Relaxed structures from a DFT study of As on In's site at the inversion domain boundary of the type IDB* on (10-10) in InN (P63mc)

They can include metastable forms and reference structures, such as a clean host or a free molecule. Learned potentials proposed many of the starting structures, and made any amorphous part.

A guest at one site (AsIn143N144), relaxed in r2SCAN:
288
Lattice="10.6427 0 0 0 11.4441 0 0 0 36.9844" pbc="T T T"
In 3.56 0.048 0.959
In 10.628 0.048 0.959
N 7.094 3.555 0.983
In 0.031 5.728 0.984
In 3.514 5.728 0.984
In 7.094 5.733 0.96
N 0.011 9.332 0.976
N 3.534 9.332 0.976
N 7.094 9.268 0.974
In 7.094 11.437 0.964
N 0.248 3.462 1.114
N 3.297 3.462 1.114
N 5.319 0.704 1.992
N 8.868 0.704 1.992
N 1.772 0.996 1.987
As 1.772 2.855 1.987
In 5.316 2.854 2.016
In 8.872 2.854 2.016
N 5.3 6.395 1.976
N 8.887 6.395 1.976
N 1.772 6.456 1.987
In 1.772 8.615 1.986
In 5.311 8.585 1.983
In 8.877 8.584 1.983
N 1.772 3.463 3.741
N 5.322 3.572 4.029
N 8.866 3.572 4.029
In 1.772 5.731 3.999
In 5.324 5.742 4.041
In 8.864 5.742 4.041
N 1.772 9.33 4.018
N 5.316 9.264 4.033
N 8.871 9.264 4.033
In 5.327 11.429 4.041
In 8.861 11.429 4.041
In 1.772 0.045 4.051
N 3.549 0.7 5.045
N 10.639 0.7 5.045
In 3.563 2.848 5.01
In 10.624 2.848 5.01
N 0.021 6.399 5.039
N 3.524 6.399 5.039
In 0.009 8.584 5.045
In 3.536 8.584 5.045
N 7.094 0.694 5.051
In 7.094 2.86 5.056
N 7.094 6.418 5.058
In 7.094 8.584 5.059
N 0.021 3.566 7.039
N 3.524 3.566 7.039
In -0.001 0.003 7.116
In 3.545 0.003 7.116
In 7.094 0.01 7.118
N 7.094 3.568 7.091
In 0.006 5.735 7.112
In 3.539 5.735 7.112
In 7.094 5.732 7.121
N 0.001 9.284 7.089
N 3.544 9.284 7.089
N 7.094 9.29 7.101
N 1.772 0.682 8.098
N 5.316 0.692 8.093
N 8.872 0.692 8.093
In 1.772 2.885 8.087
In 5.308 2.896 8.079
In 8.88 2.896 8.079
N 1.772 6.407 8.106
N 5.314 6.403 8.099
N 8.874 6.403 8.099
In 1.772 8.615 8.105
In 5.318 8.613 8.1
In 8.869 8.613 8.1
N 1.772 2.879 10.244
N 5.314 2.885 10.238
N 8.873 2.885 10.238
In 1.772 0.67 10.266
In 5.318 0.676 10.26
In 8.869 0.676 10.26
In 1.772 6.394 10.272
In 5.318 6.391 10.267
In 8.87 6.391 10.267
N 1.772 8.6 10.261
N 5.319 8.597 10.257
N 8.868 8.597 10.257
In 0 3.553 11.248
In 3.544 3.553 11.248
In 7.094 3.553 11.237
In 7.094 9.276 11.249
N 7.094 -0.001 11.257
N -0.001 5.717 11.268
N 3.546 5.717 11.268
N 7.094 5.717 11.262
In 3.547 9.275 11.254
In 10.64 9.275 11.254
N 3.548 11.441 11.262
N 10.64 11.441 11.262
In 3.546 0.698 13.316
In 7.094 0.698 13.312
In 10.641 0.698 13.316
N 3.546 2.865 13.303
N 7.094 2.867 13.295
N 10.642 2.865 13.303
In 3.546 6.42 13.319
In 7.094 6.42 13.314
In 10.641 6.42 13.319
N 3.546 8.588 13.309
N 7.094 8.589 13.305
N 10.641 8.588 13.309
N 1.772 0.003 14.332
N 5.321 0.004 14.331
N 8.866 0.004 14.331
In 1.772 3.553 14.33
In 5.321 3.553 14.326
In 8.866 3.553 14.326
N 1.772 5.725 14.335
N 5.321 5.725 14.333
N 8.866 5.725 14.333
In 1.772 9.276 14.332
In 5.321 9.276 14.331
In 8.866 9.276 14.331
In 1.772 0.694 16.383
In 5.32 0.694 16.382
In 8.867 0.694 16.382
N 1.772 2.865 16.38
N 5.32 2.865 16.377
N 8.867 2.865 16.377
In 1.772 6.416 16.385
In 5.32 6.415 16.384
In 8.867 6.415 16.384
N 1.772 8.587 16.382
N 5.32 8.586 16.381
N 8.867 8.586 16.381
N 3.546 0.003 17.406
N 7.094 0.003 17.407
N 10.641 0.003 17.406
In 3.547 3.554 17.405
In 7.094 3.554 17.405
In 10.64 3.554 17.405
N 3.546 5.725 17.408
N 7.094 5.725 17.408
N 10.641 5.725 17.408
In 3.546 9.276 17.406
In 7.094 9.276 17.407
In 10.641 9.276 17.406
In 3.546 0.693 19.456
In 7.094 0.693 19.456
In 10.641 0.693 19.456
N 3.546 2.864 19.455
N 7.094 2.864 19.455
N 10.641 2.864 19.455
In 3.546 6.415 19.457
In 7.094 6.415 19.457
In 10.641 6.415 19.457
N 3.546 8.586 19.456
N 7.094 8.586 19.456
N 10.641 8.586 19.456
N 1.772 0.004 20.481
N 5.32 0.003 20.481
N 8.867 0.003 20.481
In 1.772 3.554 20.48
In 5.32 3.554 20.48
In 8.867 3.554 20.48
N 1.772 5.725 20.482
N 5.32 5.725 20.482
N 8.867 5.725 20.482
In 1.772 9.277 20.48
In 5.32 9.277 20.48
In 8.867 9.277 20.48
In 1.772 0.692 22.532
In 5.32 0.692 22.532
In 8.867 0.692 22.532
N 1.772 2.864 22.531
N 5.32 2.864 22.53
N 8.867 2.864 22.53
In 1.772 6.414 22.533
In 5.32 6.414 22.533
In 8.867 6.414 22.533
N 1.772 8.585 22.53
N 5.32 8.585 22.529
N 8.867 8.585 22.529
In 3.546 3.558 23.55
In 7.094 3.558 23.549
In 10.641 3.558 23.55
In 3.546 9.28 23.547
In 7.094 9.28 23.547
In 10.641 9.28 23.547
N 3.546 0.004 23.555
N 7.094 0.004 23.554
N 10.641 0.004 23.555
N 3.546 5.726 23.556
N 7.094 5.726 23.556
N 10.641 5.726 23.556
In 3.547 0.691 25.612
In 7.094 0.691 25.611
In 10.641 0.691 25.612
N 3.547 2.857 25.602
N 7.094 2.856 25.6
N 10.64 2.857 25.602
In 3.547 6.412 25.614
In 7.094 6.412 25.613
In 10.64 6.412 25.614
N 3.547 8.577 25.598
N 7.094 8.577 25.597
N 10.64 8.577 25.598
N 1.772 0.016 26.603
N 5.32 0.017 26.605
N 8.867 0.017 26.605
In 1.772 3.53 26.602
In 5.322 3.529 26.606
In 8.866 3.529 26.606
N 1.772 5.737 26.606
N 5.32 5.737 26.608
N 8.867 5.737 26.608
In 1.772 9.253 26.597
In 5.321 9.253 26.599
In 8.867 9.253 26.599
In 1.772 0.036 28.764
In 5.322 0.037 28.766
In 8.865 0.037 28.766
N 1.772 3.551 28.767
N 5.325 3.552 28.771
N 8.863 3.552 28.771
In 1.772 5.758 28.765
In 5.322 5.759 28.768
In 8.865 5.759 28.768
N 1.772 9.273 28.76
N 5.322 9.274 28.762
N 8.865 9.274 28.762
In 3.547 8.598 29.749
In 10.641 8.598 29.749
N 3.546 0.711 29.767
N 7.094 0.712 29.775
N 10.641 0.711 29.767
In 3.548 2.876 29.755
In 7.094 2.878 29.774
In 10.639 2.876 29.755
N 3.546 6.433 29.768
N 7.094 6.432 29.778
N 10.641 6.433 29.768
In 7.094 8.598 29.756
In 3.548 0.005 31.812
In 7.094 0.008 31.821
In 10.639 0.006 31.812
N 3.55 3.56 31.82
N 7.094 3.559 31.848
N 10.638 3.56 31.82
In 3.548 5.728 31.813
In 7.094 5.729 31.826
In 10.64 5.728 31.813
N 3.548 9.283 31.809
N 7.094 9.283 31.818
N 10.64 9.283 31.809
N 1.772 0.699 32.835
N 5.317 0.703 32.843
N 8.87 0.703 32.843
In 1.772 2.869 32.822
N 1.772 6.422 32.832
N 5.316 6.418 32.845
N 8.871 6.418 32.845
In 1.772 8.593 32.821
In 5.318 8.591 32.831
In 8.87 8.591 32.831
In 5.312 2.872 32.857
In 8.875 2.872 32.857
In 5.32 -0.001 34.88
N 1.772 3.572 34.885
N 5.295 3.556 34.942
N 8.893 3.556 34.942
In 1.772 5.743 34.873
In 5.318 5.732 34.89
In 8.87 5.732 34.89
N 1.772 9.264 34.884
N 5.313 9.275 34.89
N 8.875 9.275 34.89
In 1.772 11.429 34.868
In 8.867 11.443 34.88
N 0.009 0.701 35.906
N 3.536 0.701 35.906
N 7.094 0.688 35.908
In 0.039 2.852 35.906
In 3.506 2.852 35.906
In 7.094 2.853 35.914
N 0.004 6.401 35.932
N 3.541 6.401 35.932
N 7.094 6.419 35.905
In 0.001 8.589 35.913
In 3.544 8.589 35.913
In 7.094 8.589 35.9

A guest at one site (AsIn143N144), relaxed in r2SCAN:
288
Lattice="10.6427 0 0 0 11.4441 0 0 0 36.9844" pbc="T T T"
As 0 0.039 0.966
In 3.502 0.031 0.963
In 7.141 0.031 0.963
N 3.558 3.527 0.959
N 7.085 3.527 0.959
N 0 3.769 0.964
In 3.573 5.703 0.961
In 7.07 5.703 0.961
In 0 6.017 0.965
N 0 8.38 0.963
N 3.535 9.315 0.975
N 7.108 9.315 0.975
N 1.561 0.778 1.857
N 9.082 0.778 1.857
N 5.322 0.684 1.973
In 5.322 2.858 1.995
In 1.724 2.994 1.959
In 8.92 2.994 1.959
N 5.322 6.438 1.983
In 1.809 8.516 2.006
In 8.834 8.516 2.006
In 5.322 8.605 1.978
N 1.878 6.339 2.055
N 8.766 6.339 2.055
In 1.736 0.028 3.975
In 8.907 0.028 3.975
N 1.77 3.534 4.048
N 8.873 3.534 4.048
N 5.322 3.572 4.033
In 5.322 5.752 4.034
N 1.774 9.31 4.019
N 5.322 9.275 4.034
N 8.869 9.31 4.019
In 5.322 11.438 4.024
In 1.788 5.707 4.075
In 8.855 5.707 4.075
N 0 0.694 5.047
N 3.524 0.692 4.999
N 7.119 0.692 4.999
In 3.552 2.864 5.043
In 7.092 2.864 5.043
In 0 8.592 5.033
In 3.541 8.591 5.047
In 7.102 8.591 5.047
In 0 2.859 5.064
N 0 6.425 5.066
N 3.558 6.427 5.085
N 7.086 6.427 5.085
In 0 0.004 7.105
In 3.537 0.014 7.08
In 7.106 0.014 7.08
N 0 3.574 7.105
N 3.548 3.566 7.094
N 7.095 3.566 7.094
In 0 5.741 7.121
In 3.554 5.734 7.128
In 7.089 5.734 7.128
N 0 9.285 7.092
N 3.546 9.296 7.097
N 7.097 9.296 7.097
N 1.774 0.689 8.09
N 5.322 0.686 8.067
N 8.869 0.689 8.09
In 1.775 2.897 8.099
In 5.322 2.893 8.093
In 8.869 2.897 8.099
N 1.776 6.407 8.113
N 5.322 6.412 8.123
N 8.867 6.407 8.113
In 1.774 8.614 8.098
In 5.322 8.62 8.098
In 8.869 8.614 8.098
In 5.322 0.659 10.241
In 1.775 0.665 10.256
In 8.868 0.665 10.256
N 1.775 2.872 10.259
N 5.322 2.866 10.253
N 8.869 2.872 10.259
In 1.774 6.391 10.272
In 5.322 6.396 10.277
In 8.869 6.391 10.272
N 1.774 8.598 10.261
N 5.322 8.603 10.261
N 8.869 8.598 10.261
In 3.55 3.546 11.249
In 7.093 3.546 11.249
In 0 3.547 11.25
N 0 5.713 11.271
N 3.548 5.712 11.272
N 7.095 5.712 11.272
In 0 9.272 11.253
In 3.547 9.273 11.253
In 7.096 9.273 11.253
N 0 11.438 11.26
N 3.55 11.438 11.257
N 7.093 11.438 11.257
In 0 0.695 13.312
In 3.549 0.695 13.31
In 7.094 0.695 13.31
N 0 2.863 13.308
N 3.549 2.863 13.307
N 7.095 2.863 13.307
In 0 6.417 13.32
In 3.547 6.417 13.32
In 7.096 6.417 13.32
N 0 8.585 13.31
N 3.548 8.585 13.31
N 7.095 8.585 13.31
N 1.775 0.001 14.33
N 5.322 0.001 14.331
N 8.868 0.001 14.33
In 1.774 3.55 14.33
In 5.322 3.551 14.331
In 8.869 3.55 14.33
N 1.774 5.722 14.337
N 5.322 5.722 14.337
N 8.869 5.722 14.337
In 1.774 9.273 14.332
In 5.322 9.273 14.332
In 8.869 9.273 14.332
In 1.774 0.691 16.381
In 5.322 0.691 16.382
In 8.869 0.691 16.381
N 1.774 2.862 16.381
N 5.322 2.862 16.382
N 8.869 2.862 16.381
In 1.774 6.414 16.386
In 5.322 6.414 16.386
In 8.869 6.414 16.386
N 1.774 8.585 16.383
N 5.322 8.585 16.383
N 8.869 8.585 16.383
N 0 0.002 17.407
N 3.548 0.002 17.407
N 7.095 0.002 17.407
In 0 3.551 17.406
In 3.548 3.552 17.406
In 7.095 3.552 17.406
N 0 5.723 17.409
N 3.548 5.723 17.409
N 7.095 5.723 17.409
In 0 9.275 17.408
In 3.548 9.274 17.408
In 7.095 9.274 17.408
In 0 0.691 19.457
In 3.548 0.691 19.458
In 7.095 0.691 19.458
N 0 2.862 19.455
N 3.548 2.862 19.456
N 7.095 2.862 19.456
In 0 6.414 19.458
In 3.548 6.413 19.458
In 7.095 6.413 19.458
N 0 8.585 19.458
N 3.548 8.585 19.458
N 7.095 8.585 19.458
N 1.774 0.002 20.484
N 5.322 0.002 20.484
N 8.869 0.002 20.484
In 1.774 3.553 20.479
In 5.322 3.553 20.48
In 8.869 3.553 20.479
N 1.774 5.724 20.482
N 5.322 5.724 20.482
N 8.869 5.724 20.482
In 1.774 9.276 20.482
In 5.322 9.275 20.482
In 8.869 9.276 20.482
In 1.774 0.69 22.535
In 5.322 0.691 22.535
In 8.869 0.69 22.535
N 1.774 2.862 22.529
N 5.322 2.862 22.529
N 8.869 2.862 22.529
In 1.774 6.413 22.532
In 5.322 6.413 22.532
In 8.869 6.413 22.532
N 1.774 8.585 22.532
N 5.322 8.585 22.532
N 8.869 8.585 22.532
In 0 3.557 23.546
In 3.548 3.557 23.547
In 7.096 3.557 23.547
N 0 0.003 23.559
N 3.548 0.003 23.561
N 7.095 0.003 23.561
N 0 5.725 23.554
N 3.548 5.725 23.554
N 7.096 5.725 23.554
In 0 9.279 23.55
In 3.548 9.279 23.551
In 7.095 9.279 23.551
In 0 0.688 25.617
In 3.549 0.688 25.62
In 7.095 0.688 25.62
N 0 2.853 25.596
N 3.547 2.852 25.596
N 7.096 2.852 25.596
In 0 6.412 25.611
In 3.548 6.413 25.61
In 7.096 6.413 25.61
N 0 8.578 25.601
N 3.549 8.579 25.603
N 7.094 8.579 25.603
N 1.774 0.016 26.615
N 5.322 0.02 26.623
N 8.87 0.016 26.615
In 1.774 3.529 26.596
In 5.322 3.526 26.596
In 8.869 3.529 26.596
N 1.774 5.735 26.6
N 5.322 5.732 26.596
N 8.869 5.735 26.6
In 1.774 9.253 26.604
In 5.322 9.256 26.608
In 8.869 9.253 26.604
In 1.773 0.031 28.777
In 5.322 0.031 28.789
In 8.87 0.031 28.777
N 1.774 3.546 28.758
N 5.322 3.544 28.758
N 8.869 3.546 28.758
In 1.774 5.755 28.761
In 5.322 5.755 28.754
In 8.869 5.755 28.761
N 1.774 9.27 28.766
N 5.322 9.272 28.769
N 8.87 9.27 28.766
N 0 0.708 29.785
N 3.542 0.704 29.793
N 7.101 0.704 29.793
In 0 2.876 29.752
In 3.547 2.87 29.75
In 7.096 2.87 29.75
N 0 6.427 29.761
N 3.551 6.432 29.753
N 7.092 6.432 29.753
In 0 8.591 29.756
In 3.547 8.597 29.76
In 7.096 8.597 29.76
In 3.537 0.007 31.849
In 7.106 0.007 31.849
N 0 3.563 31.808
N 3.545 3.553 31.807
N 7.099 3.553 31.807
In 0 5.735 31.816
In 3.552 5.724 31.8
In 7.091 5.724 31.8
N 0 9.277 31.813
N 3.548 9.286 31.817
N 7.095 9.286 31.817
In 0 11.44 31.832
In 1.769 2.864 32.828
In 5.322 2.873 32.828
In 8.874 2.864 32.828
N 1.788 6.429 32.806
N 5.322 6.42 32.821
N 8.855 6.429 32.806
In 1.776 8.599 32.84
In 5.322 8.591 32.836
In 8.867 8.599 32.84
N 1.752 0.691 32.89
N 5.322 0.701 32.851
N 8.891 0.691 32.89
In 1.795 5.704 34.846
In 8.848 5.704 34.846
N 1.786 3.531 34.875
N 8.858 3.531 34.875
N 5.322 3.569 34.873
In 5.322 5.743 34.875
N 1.762 9.31 34.89
N 5.322 9.271 34.892
N 8.881 9.31 34.89
In 5.322 11.437 34.892
In 1.746 0.027 34.951
In 8.897 0.027 34.951
N 0 6.339 35.771
N 3.549 0.698 35.909
N 7.094 0.698 35.909
In 3.558 2.865 35.895
In 7.085 2.865 35.895
N 3.546 6.424 35.899
N 7.097 6.424 35.899
In 0 8.515 35.861
In 3.534 8.595 35.914
In 7.109 8.595 35.914
In 0 2.995 35.958
N 0 0.777 36.161

A guest at one site (AsIn143N144), relaxed in r2SCAN:
288
Lattice="10.6427 0 0 0 11.4441 0 0 0 36.9844" pbc="T T T"
In 3.545 11.439 0.937
In 7.101 11.439 0.937
N 3.529 3.535 0.979
N 7.117 3.535 0.979
N 0.002 3.596 0.968
In 3.539 5.726 0.971
In 7.106 5.726 0.971
In 0.002 5.756 0.967
N 3.548 9.288 0.962
N 7.097 9.288 0.962
N 0.002 9.581 0.967
As 0.002 11.441 0.966
N 1.526 0.602 1.84
N 9.12 0.602 1.84
N 5.323 0.695 1.971
In 1.743 2.868 1.969
In 5.323 2.873 1.994
In 8.903 2.868 1.969
N 5.323 6.408 1.98
N 1.763 6.473 1.978
N 8.883 6.473 1.978
In 1.788 8.632 1.995
In 5.323 8.577 1.99
In 8.858 8.633 1.995
N 1.77 3.543 4.006
N 8.876 3.543 4.006
N 5.323 3.561 4.034
In 1.773 5.731 4.026
In 5.323 5.731 4.04
In 8.873 5.731 4.026
N 1.765 9.286 4.033
N 5.323 9.274 4.031
N 8.881 9.286 4.033
In 1.735 11.437 4.034
In 5.323 11.439 4.025
In 8.911 11.437 4.034
N 3.524 0.697 4.995
N 7.122 0.697 4.995
In 3.547 2.87 5.042
In 7.099 2.87 5.042
N 3.542 6.415 5.048
N 7.104 6.416 5.048
N 0.002 0.713 5.054
In 0.002 2.88 5.06
N 0.002 6.404 5.055
In 0.002 8.566 5.065
In 3.549 8.581 5.053
In 7.096 8.581 5.053
In 0.002 0.012 7.123
In 3.542 0.016 7.087
In 7.104 0.016 7.088
N 0.002 3.572 7.101
N 3.545 3.568 7.087
N 7.101 3.568 7.087
In 0.002 5.735 7.124
In 3.547 5.735 7.114
In 7.099 5.735 7.114
N 0.002 9.292 7.099
N 3.547 9.297 7.091
N 7.099 9.296 7.091
N 1.779 0.691 8.094
N 5.323 0.692 8.066
N 8.866 0.691 8.094
In 1.777 2.897 8.103
In 5.323 2.9 8.089
In 8.869 2.897 8.103
N 1.777 6.412 8.106
N 5.323 6.413 8.097
N 8.869 6.412 8.106
In 1.778 8.619 8.106
In 5.323 8.622 8.097
In 8.868 8.619 8.106
In 5.323 0.664 10.244
N 5.323 2.871 10.248
In 1.777 0.667 10.263
In 8.868 0.667 10.263
N 1.775 2.873 10.26
N 8.87 2.873 10.26
In 1.776 6.391 10.27
In 5.323 6.392 10.263
In 8.87 6.391 10.27
N 1.776 8.598 10.263
N 5.323 8.599 10.256
N 8.87 8.598 10.263
In 3.552 3.548 11.25
In 7.094 3.548 11.25
In 0.001 3.549 11.254
N 0.001 5.714 11.268
N 3.552 5.713 11.266
N 7.094 5.713 11.266
In 0.001 9.272 11.256
In 3.551 9.272 11.254
In 7.095 9.272 11.254
N 0.001 11.438 11.261
N 3.554 11.438 11.258
N 7.092 11.438 11.258
In 0.001 0.695 13.315
In 3.551 0.695 13.312
In 7.094 0.695 13.312
N 0.001 2.863 13.309
N 3.55 2.863 13.307
N 7.095 2.863 13.307
In 0.001 6.417 13.32
In 3.55 6.417 13.317
In 7.096 6.417 13.317
N 0.001 8.585 13.311
N 3.55 8.585 13.309
N 7.096 8.585 13.309
N 1.777 0.001 14.331
N 5.323 0.001 14.333
N 8.869 0.001 14.331
In 1.776 3.551 14.331
In 5.323 3.551 14.332
In 8.869 3.551 14.331
N 1.776 5.722 14.335
N 5.323 5.722 14.336
N 8.87 5.722 14.335
In 1.776 9.273 14.333
In 5.323 9.273 14.334
In 8.87 9.273 14.333
In 1.776 0.692 16.383
In 5.323 0.692 16.384
In 8.87 0.692 16.383
N 1.775 2.863 16.382
N 5.323 2.863 16.383
N 8.87 2.863 16.382
In 1.775 6.414 16.385
In 5.323 6.414 16.386
In 8.87 6.414 16.385
N 1.775 8.585 16.384
N 5.323 8.585 16.384
N 8.87 8.585 16.384
N 0.001 0.002 17.408
N 3.549 0.002 17.409
N 7.097 0.002 17.409
In 0.001 3.552 17.407
In 3.549 3.552 17.407
In 7.097 3.552 17.407
N 0.001 5.724 17.409
N 3.549 5.724 17.409
N 7.097 5.724 17.409
In 0.001 9.275 17.408
In 3.549 9.275 17.409
In 7.097 9.275 17.409
In 0.001 0.692 19.458
In 3.549 0.692 19.458
In 7.096 0.692 19.458
N 0.001 2.863 19.457
N 3.549 2.863 19.457
N 7.096 2.863 19.457
In 0.001 6.414 19.458
In 3.549 6.414 19.459
In 7.096 6.414 19.459
N 0.001 8.586 19.458
N 3.549 8.585 19.458
N 7.096 8.585 19.458
N 1.775 0.003 20.484
N 5.323 0.003 20.484
N 8.87 0.003 20.484
In 1.775 3.554 20.481
In 5.323 3.554 20.481
In 8.87 3.554 20.481
N 1.775 5.725 20.483
N 5.323 5.725 20.483
N 8.87 5.725 20.483
In 1.775 9.276 20.482
In 5.323 9.276 20.482
In 8.87 9.276 20.482
In 1.776 0.692 22.535
In 5.323 0.692 22.535
In 8.87 0.692 22.535
N 1.776 2.863 22.531
N 5.323 2.864 22.531
N 8.87 2.863 22.531
In 1.776 6.414 22.534
In 5.323 6.414 22.534
In 8.87 6.414 22.534
N 1.776 8.586 22.532
N 5.323 8.586 22.532
N 8.87 8.586 22.532
In 0.001 3.559 23.547
In 3.549 3.559 23.549
In 7.096 3.559 23.549
In 0.001 9.281 23.549
N 0.001 0.004 23.558
N 3.55 0.005 23.561
N 7.096 0.005 23.561
N 0.001 5.726 23.556
N 3.549 5.727 23.557
N 7.096 5.727 23.558
In 3.55 9.281 23.551
In 7.096 9.281 23.551
In 0.001 0.691 25.615
In 3.55 0.691 25.619
In 7.095 0.691 25.619
N 0.001 2.856 25.598
N 3.55 2.856 25.6
N 7.096 2.856 25.6
In 0.001 6.413 25.613
In 3.55 6.414 25.614
In 7.095 6.414 25.614
N 0.001 8.579 25.6
N 3.551 8.58 25.603
N 7.095 8.58 25.603
N 1.775 0.018 26.612
N 5.323 0.021 26.622
N 8.871 0.018 26.612
In 1.775 3.531 26.598
In 5.323 3.531 26.603
In 8.87 3.531 26.598
N 1.775 5.738 26.605
N 5.323 5.737 26.609
N 8.87 5.738 26.605
In 1.775 9.254 26.601
In 5.323 9.258 26.607
In 8.87 9.254 26.601
In 1.774 0.033 28.772
In 5.323 0.035 28.785
In 8.872 0.033 28.772
N 1.775 3.548 28.762
N 5.323 3.548 28.768
N 8.871 3.548 28.762
In 1.776 5.756 28.764
In 5.323 5.757 28.769
In 8.87 5.756 28.764
N 1.775 9.272 28.765
N 5.323 9.274 28.771
N 8.871 9.272 28.765
N 0.002 0.707 29.785
N 3.542 0.708 29.79
N 7.103 0.708 29.79
In 0.002 2.873 29.75
In 3.547 2.874 29.755
In 7.099 2.874 29.755
N 0.002 6.43 29.768
N 3.548 6.431 29.771
N 7.098 6.431 29.771
In 0.002 8.595 29.751
In 3.547 8.597 29.756
In 7.098 8.597 29.756
In 3.538 0.007 31.837
In 7.108 0.007 31.837
N 0.002 3.558 31.811
N 3.543 3.555 31.819
N 7.103 3.555 31.819
In 0.002 5.726 31.812
In 3.547 5.724 31.817
In 7.098 5.724 31.817
N 0.002 9.277 31.817
N 3.544 9.285 31.82
N 7.102 9.285 31.82
In 0.002 11.441 31.828
N 5.323 0.699 32.841
In 1.768 2.873 32.835
In 5.323 2.87 32.826
In 8.878 2.873 32.835
N 1.773 6.415 32.843
N 5.323 6.422 32.832
N 8.873 6.415 32.843
In 1.775 8.585 32.829
In 5.323 8.591 32.826
In 8.871 8.585 32.829
N 1.753 0.698 32.892
N 8.893 0.698 32.892
In 5.323 0.003 34.877
N 1.753 3.54 34.901
N 8.893 3.54 34.901
N 5.323 3.559 34.882
In 1.765 5.728 34.887
In 5.323 5.727 34.874
In 8.881 5.728 34.887
N 1.778 9.285 34.893
N 5.323 9.279 34.886
N 8.868 9.285 34.893
In 1.793 11.435 34.921
In 8.853 11.435 34.921
N 3.551 0.712 35.909
N 7.095 0.712 35.909
In 0.002 2.87 35.941
In 3.553 2.882 35.9
In 7.093 2.882 35.9
N 3.545 6.403 35.906
N 7.1 6.403 35.906
N 0.002 6.47 35.92
In 0.002 8.629 35.889
In 3.556 8.568 35.899
In 7.09 8.568 35.899
N 0.002 0.603 36.196
